Relaxed point defects in Hf2Te3 (R-3)

Each is one defect in a periodic cell, named by the atoms that it adds and removes. Nearby atoms may have rearranged, and its site needn't be the most stable one. Unless it was free, the lattice is the bulk crystal's, which may come from another functional.

One interstitial C atom (CHf28Te42), relaxed in r2SCAN+rVV10 with the lattice free:
71
Lattice="6.9813 8.0654 6.6026 10.4683 -2.0102 -6.6063 -3.4752 10.0536 -6.5846" pbc="T T T"
Hf 7.009 8.072 -9.997
Te 9.335 4.013 -8.236
Te 9.254 7.93 -8.156
Te 2.319 7.97 -8.246
Te 9.259 12.126 -8.203
Te 5.922 10.081 -8.148
Te 5.85 6.245 -8.037
Hf 6.961 4.036 -6.577
Hf 3.488 10.045 -6.606
Hf 10.447 10.027 -6.638
Hf 13.954 16.083 -6.58
Te 11.764 12.282 -5.542
Te 11.663 0.082 -5.06
Te 8.187 1.936 -5.061
Te 11.514 4.033 -5.094
Te 1.062 10.056 -5.077
Te 4.564 4.036 -5.001
Te 1.222 6.11 -5.033
Te 8.212 6.104 -4.995
Te -2.29 7.951 -4.972
Te 4.689 7.953 -5.037
Te 11.648 7.992 -4.976
Te 4.717 12.13 -5.034
Te 11.554 16.128 -4.968
Te 8.108 10.088 -4.946
Te 8.195 14.031 -4.937
Hf 0.075 4.001 -3.404
Hf 7 3.998 -3.405
Hf 13.897 4.037 -3.446
Hf 3.465 10.042 -3.432
Hf 10.606 10.221 -3.368
C 11.623 12.062 -3.37
Hf 6.932 16.162 -3.398
Hf 3.462 1.998 -3.3
Hf 10.438 2.038 -3.318
Hf 6.919 8.022 -3.279
Hf 0.073 8.075 -3.286
Hf 13.935 8.067 -3.265
Hf 10.636 13.916 -3.297
Hf 3.501 14.056 -3.304
Hf 6.985 0.098 -3.181
Hf 10.485 5.933 -3.165
Hf 3.455 6.048 -3.167
Hf -0.021 12.004 -3.19
Hf 13.731 12.094 -3.217
Hf 6.948 12.076 -3.136
Te 5.901 6.013 -1.554
Te 12.889 5.995 -1.551
Te 9.309 8.127 -1.634
Te 16.273 8.147 -1.569
Te 2.411 12.029 -1.59
Te 2.293 16.069 -1.65
Te 2.416 -0.005 -1.527
Te 5.754 2.115 -1.542
Te 2.284 3.945 -1.538
Te 9.243 3.932 -1.515
Te 2.294 8.146 -1.526
Te 5.733 9.981 -1.55
Te 5.755 14.198 -1.548
Te 12.812 9.892 -1.416
Te 9.316 12.082 -1.446
Hf 3.495 6.043 0.013
Hf 10.466 6.046 0.015
Hf 6.92 12.093 0.036
Te 8.033 6.057 1.548
Te 8.187 9.985 1.529
Te 4.666 3.933 1.578
Te 4.702 8.136 1.592
Te 11.679 8.147 1.57
Te 4.552 12.114 1.647
Hf 7.034 8.105 3.406
